Relaxed surfaces of SrHgSn (P63mc)

Miller indices refer to the conventional cell with roughly a = 4.9 Å, c = 8.3 Å. A slab's termination, or an adsorbate's site, needn't be the most stable one. Unless it was free, the lattice is the bulk crystal's, which may come from another functional.

A (10-12) slab (10 Hg, 10 Sn and 10 Sr atoms), relaxed in r2SCAN with the first 8 atoms held:
30
Lattice="4.9322 0 0 0 11.9378 0 0 0 28.7952" pbc="T T F"
Hg 2.466 11.477 12.144
Sn 2.466 8.984 13.667
Hg 0 3.471 14.134
Sr 2.466 5.68 14.358
Sr 0 11.649 14.358
Sn 2.466 1.997 14.662
Hg 0 8.421 15.128
Sn 0 5.928 16.651
Sn 2.466 3.042 7.615
Sr 0 5.455 8.171
Sn 2.466 7.915 8.409
Sr 2.466 11.614 8.376
Hg 0 9.318 8.541
Hg 0 2.182 8.807
Sn 0 11.841 10.67
Hg 2.466 6.389 10.932
Sr 2.466 2.713 11.189
Sr 0 8.503 11.537
Sn 0 5.017 11.685
Hg 2.466 0.5 17.273
Sr 0 2.679 17.279
Sr 2.466 8.612 17.258
Sn 0 10.893 17.703
Hg 2.466 5.421 18.215
Sn 2.466 2.755 19.627
Hg 0 8.704 19.73
Sr 0 5.213 20.441
Sr 2.466 11.168 20.38
Hg 0 1.362 20.591
Sn 2.466 7.536 20.61

A (10-12) slab (20 Hg, 20 Sn and 20 Sr atoms), relaxed in r2SCAN with the first 26 atoms held:
60
Lattice="9.8644 0 0 0 11.9378 0 0 0 30.3179" pbc="T T F"
Sn 2.466 8.984 12.206
Sn 7.398 8.984 12.206
Hg 0 3.471 12.673
Hg 4.932 3.471 12.673
Sr 2.466 5.68 12.897
Sr 7.398 5.68 12.897
Sr 0 11.649 12.897
Sr 4.932 11.649 12.897
Sn 2.466 1.997 13.201
Sn 7.398 1.997 13.201
Hg 0 8.421 13.667
Hg 4.932 8.421 13.667
Sn 0 5.928 15.19
Sn 4.932 5.928 15.19
Hg 2.466 0.414 15.656
Hg 7.398 0.414 15.656
Sr 0 2.623 15.881
Sr 4.932 2.623 15.881
Sr 2.466 8.592 15.881
Sr 7.398 8.592 15.881
Sn 0 10.878 16.184
Sn 4.932 10.878 16.184
Hg 2.466 5.364 16.651
Hg 7.398 5.364 16.651
Sn 2.466 2.871 18.173
Sn 7.398 2.871 18.173
Hg 0.01 2.798 7.199
Sn 4.93 0.102 9.151
Sn 0.001 0.248 9.438
Sr 2.518 2.572 9.68
Sr 7.347 2.57 9.681
Hg 2.459 6.384 9.837
Hg 7.406 6.381 9.836
Sr 4.933 8.664 9.909
Sr 9.863 8.705 9.935
Sn 0.001 4.943 10.074
Sn 4.932 4.967 10.073
Hg 2.527 11.311 10.505
Hg 7.336 11.304 10.493
Sr 0.003 5.535 18.798
Sr 4.929 5.534 18.8
Hg 4.939 9.413 18.764
Hg 9.857 9.41 18.763
Sr 7.399 11.588 18.814
Sr 2.465 11.543 18.878
Sn 7.397 7.849 19.194
Sn 2.467 7.865 19.23
Hg 4.948 2.305 19.737
Hg 9.848 2.31 19.739
Sn 0.054 11.648 21.216
Sn 4.877 11.647 21.215
Hg 2.467 5.745 21.303
Hg 7.397 5.712 21.283
Sr 4.984 8.219 21.799
Sr 9.813 8.218 21.797
Sr 2.466 2.219 21.985
Sr 7.398 2.236 21.962
Hg 7.398 10.454 22.053
Sn 0.007 4.558 22.158
Sn 4.924 4.561 22.164

A (0001) slab (4 Hg, 4 Sn and 4 Sr atoms), relaxed in r2SCAN with the first 4 atoms held:
12
Lattice="4.9322 0 0 -2.4661 4.2714 0 0 0 30.3734" pbc="T T F"
Sn 0 2.848 13.683
Hg 2.466 1.424 14.335
Sr 0 0 16.039
Sn 2.466 1.424 17.852
Sr 0 0 7.82
Sn 2.466 1.424 9.448
Hg 0 2.848 10.28
Sr 0 0 11.9
Hg 0 2.848 18.643
Sr 0 0 20.212
Sn 0 2.848 21.933
Hg 2.466 1.424 22.109

A (10-13) slab (10 Hg, 10 Sn and 10 Sr atoms), relaxed in r2SCAN with the first 12 atoms held:
30
Lattice="4.9322 0 0 2.4661 15.2885 0 0 0 26.6602" pbc="T T F"
Sr 2.466 0.968 11.227
Hg 4.932 12.94 11.352
Hg 2.466 4.699 11.741
Sn 4.932 3.15 11.971
Sr 4.932 6.822 12.392
Sn 4.932 10.198 12.359
Sr 2.466 12.676 13.557
Hg 2.466 9.36 13.682
Hg 4.932 1.119 14.07
Sn 4.932 14.859 14.301
Sr 2.466 3.242 14.722
Sn 2.466 6.618 14.689
Sn 2.466 2.02 7.714
Sr 4.932 14.027 7.889
Sr 4.932 4.266 8.639
Hg 4.932 0.98 8.832
Sn 2.466 6.542 9.448
Hg 4.932 7.977 9.38
Sn 2.466 13.527 9.974
Sr 2.466 10.105 10.091
Sr 4.932 9.122 15.887
Hg 4.932 12.539 16.083
Hg 4.932 5.867 16.17
Sn 2.466 11.238 16.717
Sn 4.932 3.01 17.013
Sr 2.466 14.793 17.08
Hg 2.466 1.479 17.757
Hg 2.466 8.677 18.23
Sr 2.466 5.173 18.316
Sn 4.932 7.373 18.838

A (20-23) slab (14 Hg, 14 Sn and 14 Sr atoms), relaxed in r2SCAN with the first 15 atoms held:
42
Lattice="4.9322 0 0 2.4661 21.0317 0 0 0 26.4079" pbc="T T F"
Hg 2.466 19.516 11.178
Hg 4.932 3.526 11.46
Sn 4.932 13.091 11.628
Sr 2.466 15.826 11.934
Sn 4.932 18.132 11.91
Sr 4.932 9.918 12.781
Hg 2.466 7.699 12.871
Hg 2.466 12.74 13.154
Sn 4.932 1.274 13.321
Sr 2.466 4.009 13.627
Sn 4.932 6.315 13.603
Sr 2.466 19.132 14.474
Hg 4.932 16.914 14.565
Hg 2.466 0.923 14.847
Sn 2.466 10.489 15.015
Hg 2.466 6.3 7.488
Sr 4.932 3.172 7.895
Hg 2.466 1.001 8.02
Sn 2.466 15.851 8.294
Sr 4.932 18.253 8.344
Sn 2.466 20.63 8.402
Sr 2.466 12.584 9.366
Hg 4.932 15.217 9.639
Hg 4.932 10.344 9.692
Sn 2.466 8.936 9.941
Sn 2.466 3.992 9.98
Sr 4.932 6.645 10.16
Sr 2.466 0.685 11.156
Sr 4.932 13.09 15.292
Sn 2.466 15.488 15.314
Sr 2.466 7.19 16.12
Hg 4.932 9.846 16.51
Sn 4.932 19.669 16.775
Hg 4.932 5.078 16.906
Sn 2.466 3.6 17.023
Sr 4.932 1.312 17.121
Hg 2.466 13.64 17.669
Hg 2.466 18.408 17.83
Sr 4.932 16.208 17.899
Sn 4.932 7.7 18.466
Sr 2.466 10.3 18.796
Sn 4.932 12.688 18.756
